Relaxed surfaces of SiCo3 (Pmmm)

Miller indices refer to the conventional cell with roughly a = 3.9 Å, b = 5.5 Å, c = 23.5 Å. A slab's termination, or an adsorbate's site, needn't be the most stable one. Unless it was free, the lattice is the bulk crystal's, which may come from another functional.

A (001) slab (36 Co and 12 Si atoms, net moment 46.5 μB), relaxed in RPBE with the first 24 atoms held:
48
Lattice="3.9198 0 0 0 5.7686 0 0 0 35.8093" pbc="T T F"
Si 0 2.884 5.587
Co 0 0 5.871
Co 1.96 1.625 5.875
Co 1.96 4.144 5.875
Co 1.96 0 7.556
Co 0 1.528 7.712
Co 0 4.241 7.712
Si 1.96 2.884 7.861
Si 0 0 9.651
Co 1.96 1.387 9.674
Co 0 2.884 9.731
Co 1.96 4.382 9.674
Si 1.96 2.884 11.612
Co 1.96 0 11.686
Co 0 1.428 11.657
Co 0 4.341 11.657
Si 0 0 13.634
Co 1.96 1.458 13.624
Co 0 2.884 13.612
Co 1.96 4.311 13.624
Co 1.96 0 15.576
Co 0 1.446 15.593
Si 1.96 2.884 15.606
Co 0 4.323 15.593
Si 0 0 17.56
Co 1.96 1.435 17.557
Co 0 2.884 17.565
Co 1.96 4.334 17.557
Co 1.96 0 19.534
Co 0 1.442 19.531
Si 1.96 2.884 19.518
Co 0 4.327 19.531
Si 0 0 21.507
Co 1.96 1.449 21.494
Co 0 2.884 21.503
Co 1.96 4.32 21.494
Co 1.96 0 23.445
Co 0 1.446 23.472
Si 1.96 2.884 23.469
Co 0 4.323 23.472
Si 0 0 25.441
Co 1.96 1.427 25.411
Co 1.96 4.342 25.411
Co 0 2.884 25.466
Co 0 1.436 27.335
Co 0 4.333 27.335
Co 1.96 0 27.431
Si 1.96 2.884 27.385

A (001) slab (36 Co and 12 Si atoms, net moment 46.4 μB), relaxed in RPBE with the first 24 atoms held:
48
Lattice="3.9198 0 0 0 5.7686 0 0 0 35.8093" pbc="T T F"
Co 1.96 0 5.867
Si 1.96 2.884 5.927
Co 0 1.442 5.974
Co 0 4.326 5.974
Si 0 0 7.859
Co 1.96 1.417 7.891
Co 0 2.884 7.86
Co 1.96 4.352 7.891
Co 0 1.428 9.844
Si 1.96 2.884 9.799
Co 0 4.341 9.844
Co 1.96 0 9.874
Si 0 0 11.821
Co 1.96 1.458 11.812
Co 0 2.884 11.799
Co 1.96 4.311 11.812
Co 1.96 0 13.764
Co 0 1.446 13.78
Si 1.96 2.884 13.794
Co 0 4.323 13.78
Si 0 0 15.748
Co 1.96 1.433 15.748
Co 0 2.884 15.748
Co 1.96 4.336 15.748
Co 1.96 0 17.731
Co 0 1.447 17.715
Si 1.96 2.884 17.699
Co 0 4.322 17.715
Si 0 0 19.675
Co 1.96 1.461 19.678
Co 0 2.884 19.702
Co 1.96 4.308 19.678
Co 1.96 0 21.604
Co 0 1.424 21.655
Si 1.96 2.884 21.688
Co 0 4.344 21.655
Co 1.96 1.381 23.617
Co 0 2.884 23.575
Co 1.96 4.388 23.617
Si 0 0 23.678
Si 1.96 2.884 25.43
Co 0 1.53 25.593
Co 0 4.238 25.593
Co 1.96 0 25.744
Co 0 0 27.431
Co 1.96 1.627 27.423
Co 1.96 4.142 27.423
Si 0 2.884 27.72
